Relaxed structures: Pnma GdScO3(001) on Pm-3m BaSnO3(110)

1 cell of GdScO3(001) on 2 of BaSnO3(110), with [100] along [1-10]; the film is strained by +4.3% and +1.6% in the plane and −2.0% along its normal. The learned potential PET-MAD placed the film on the substrate, for up to three pairs of terminations. DFT then relaxed up to 6 Å on each side of the interface, with the rest of the substrate held and the rest of the film rigid, and the same atoms of each slab alone.

The interface (14 Ba, 14 Gd, 84 O, 14 Sc and 14 Sn atoms), relaxed in r2SCAN+rVV10:
140
Lattice="0 5.8312 0 -8.2465 0 0 0 0 51.2" pbc="T T F"
O -6.184 4.471 6.539
O -2.061 4.471 6.539
Ba -8.245 5.684 7.547
Ba -4.122 5.684 7.547
O -8.245 2.621 7.691
O -4.122 2.621 7.691
Sn -6.183 2.974 7.788
Sn -2.06 2.974 7.788
O -6.185 1.304 8.986
O -2.061 1.304 8.986
O -6.188 4.23 9.359
O -2.065 4.23 9.359
O -4.124 0.017 10.618
O -0.001 0.017 10.618
Sn -6.185 5.826 10.622
Sn -2.062 5.826 10.622
Ba -4.126 2.889 10.668
Ba -0.003 2.889 10.668
O -6.185 1.458 12.091
O -2.062 1.458 12.091
O -6.185 4.373 12.091
O -2.062 4.373 12.091
Ba -4.123 0 13.549
Ba 0 0 13.549
Sn -6.185 2.916 13.549
O -4.123 2.916 13.549
Sn -2.062 2.916 13.549
O 0 2.916 13.549
O -6.185 1.458 15.006
O -2.062 1.458 15.006
O -6.185 4.373 15.006
O -2.062 4.373 15.006
Sn -6.185 0 16.464
O -4.123 0 16.464
Sn -2.062 0 16.464
O 0 0 16.464
Ba -4.123 2.916 16.464
Ba 0 2.916 16.464
O -6.185 1.458 17.922
O -2.062 1.458 17.922
O -6.185 4.373 17.922
O -2.062 4.373 17.922
Ba -4.123 0 19.38
Ba 0 0 19.38
Sn -6.185 2.916 19.38
O -4.123 2.916 19.38
Sn -2.062 2.916 19.38
O 0 2.916 19.38
O -6.185 1.458 20.838
O -2.062 1.458 20.838
O -6.185 4.373 20.838
O -2.062 4.373 20.838
O 0 0.014 22.186
Ba -4.124 2.929 22.282
Ba 0 2.904 22.255
Sn -6.208 5.829 22.3
Sn -2.039 5.829 22.299
O -4.124 0.016 22.352
O -6.321 4.319 23.703
O -1.926 4.319 23.701
O -6.329 1.427 23.817
O -1.918 1.426 23.817
O -4.123 2.866 24.968
Ba -4.124 0.096 25.144
Sn -6.164 2.93 25.249
Sn -2.083 2.93 25.247
Ba 0 5.768 25.158
O 0 2.888 25.684
O -5.817 4.48 26.503
O -2.427 4.482 26.501
O -5.866 1.732 26.909
O -2.379 1.734 26.909
O 0.001 0.231 27.656
Gd -4.123 3.206 27.825
Gd -0.007 2.479 28.141
Sc -6.208 5.761 28.064
Sc -2.04 5.76 28.065
O -4.124 5.457 28.61
O -6.78 4.016 29.084
O -1.48 4.016 29.087
O -6.687 1.109 29.701
O -1.551 1.114 29.69
O -4.129 2.563 29.961
Gd -8.245 5.41 30.517
Sc -6.192 2.881 30.695
Sc -2.066 2.874 30.695
Gd -4.131 0.348 30.816
O -0.009 3.18 31.35
O -5.616 4.641 31.713
O -2.659 4.618 31.729
O -5.601 1.741 32.325
O -2.659 1.679 32.294
O -8.239 0.288 32.669
Gd -4.138 3.24 33.206
Sc -2.072 5.784 33.349
Sc -6.194 5.785 33.351
Gd -0.009 2.495 33.493
O -4.157 5.455 34.03
O -6.795 3.999 34.377
O -1.49 4.058 34.407
O -6.794 1.082 34.995
O -1.49 1.142 34.964
O -4.156 2.54 35.341
Gd -0.007 5.41 35.878
Sc -6.197 2.866 36.02
Sc -2.074 2.869 36.021
Gd -4.137 0.325 36.164
O -8.24 3.202 36.702
O -5.603 4.657 37.046
O -2.659 4.595 37.078
O -2.659 1.679 37.636
O -5.601 1.741 37.667
O -8.239 0.288 38.011
Gd -4.138 3.24 38.548
Sc -6.194 5.785 38.693
Sc -2.072 5.784 38.692
Gd -0.009 2.495 38.836
O -4.157 5.455 39.372
O -6.795 3.999 39.719
O -1.49 4.058 39.75
O -6.825 1.102 40.31
O -1.44 1.126 40.291
O -4.139 2.522 40.646
Gd -0.015 5.396 41.192
Sc -6.186 2.826 41.33
Sc -2.098 2.829 41.328
Gd -4.153 0.338 41.541
O -0.02 3.227 41.996
O -5.69 4.641 42.246
O -2.634 4.623 42.262
O -5.599 1.635 42.938
O -2.683 1.629 42.934
O -0.025 0.329 43.617
Gd -4.136 3.196 43.865
Sc -6.156 5.537 43.969
Sc -2.132 5.54 43.963
Gd -0.022 2.667 44.054
O -4.147 5.405 44.419
O -6.449 3.696 44.711
O -1.843 3.693 44.709

The strained slab of Pnma GdScO3(001) alone (14 Gd, 42 O and 14 Sc atoms), relaxed in r2SCAN+rVV10:
70
Lattice="0 5.8312 0 -8.2465 0 0 0 0 30.72" pbc="T T F"
O -5.965 2.006 6.63
O -2.29 2.005 6.625
O -0.002 0.291 7
Gd -4.127 3.068 7.289
Sc -6.227 0.174 7.408
Sc -2.025 0.172 7.406
Gd -0.009 2.531 7.446
O -4.127 5.427 7.731
O -6.755 4.091 8.404
O -1.508 4.092 8.405
O -6.655 1.074 9.13
O -1.579 1.082 9.116
O -4.129 2.542 9.376
Gd 0 5.398 9.832
Sc -6.208 2.907 10.036
Sc -2.053 2.901 10.035
Gd -4.131 0.335 10.159
O -0.01 3.179 10.672
O -5.599 4.63 11.062
O -2.673 4.609 11.075
O -2.66 1.675 11.634
O -5.602 1.737 11.664
O -8.241 0.284 12.008
Gd -4.139 3.236 12.545
Sc -6.195 5.78 12.691
Sc -2.073 5.78 12.689
Gd -0.011 2.491 12.833
O -4.158 5.45 13.37
O -6.796 3.995 13.716
O -1.491 4.053 13.747
O -6.795 1.078 14.335
O -1.491 1.137 14.303
O -4.157 2.536 14.681
Gd -0.008 5.406 15.218
Sc -6.198 2.862 15.359
Sc -2.075 2.865 15.36
Gd -4.138 0.321 15.504
O -8.242 3.198 16.041
O -2.66 4.59 16.418
O -5.604 4.653 16.386
O -5.602 1.737 17.006
O -2.66 1.675 16.976
O -8.241 0.284 17.351
Gd -4.139 3.236 17.887
Sc -6.195 5.78 18.033
Sc -2.073 5.78 18.031
Gd -0.011 2.491 18.175
O -4.158 5.45 18.712
O -6.796 3.995 19.058
O -1.491 4.053 19.089
O -6.827 1.098 19.649
O -1.441 1.122 19.631
O -4.14 2.518 19.986
Gd -0.016 5.392 20.532
Sc -6.187 2.822 20.67
Sc -2.099 2.825 20.668
Gd -4.154 0.334 20.881
O -0.021 3.223 21.336
O -5.691 4.637 21.585
O -2.635 4.619 21.602
O -5.6 1.631 22.278
O -2.684 1.625 22.273
O -0.026 0.325 22.956
Gd -4.137 3.192 23.205
Sc -6.157 5.533 23.309
Sc -2.134 5.536 23.302
Gd -0.023 2.663 23.394
O -4.149 5.4 23.759
O -1.845 3.689 24.048
O -6.451 3.692 24.051
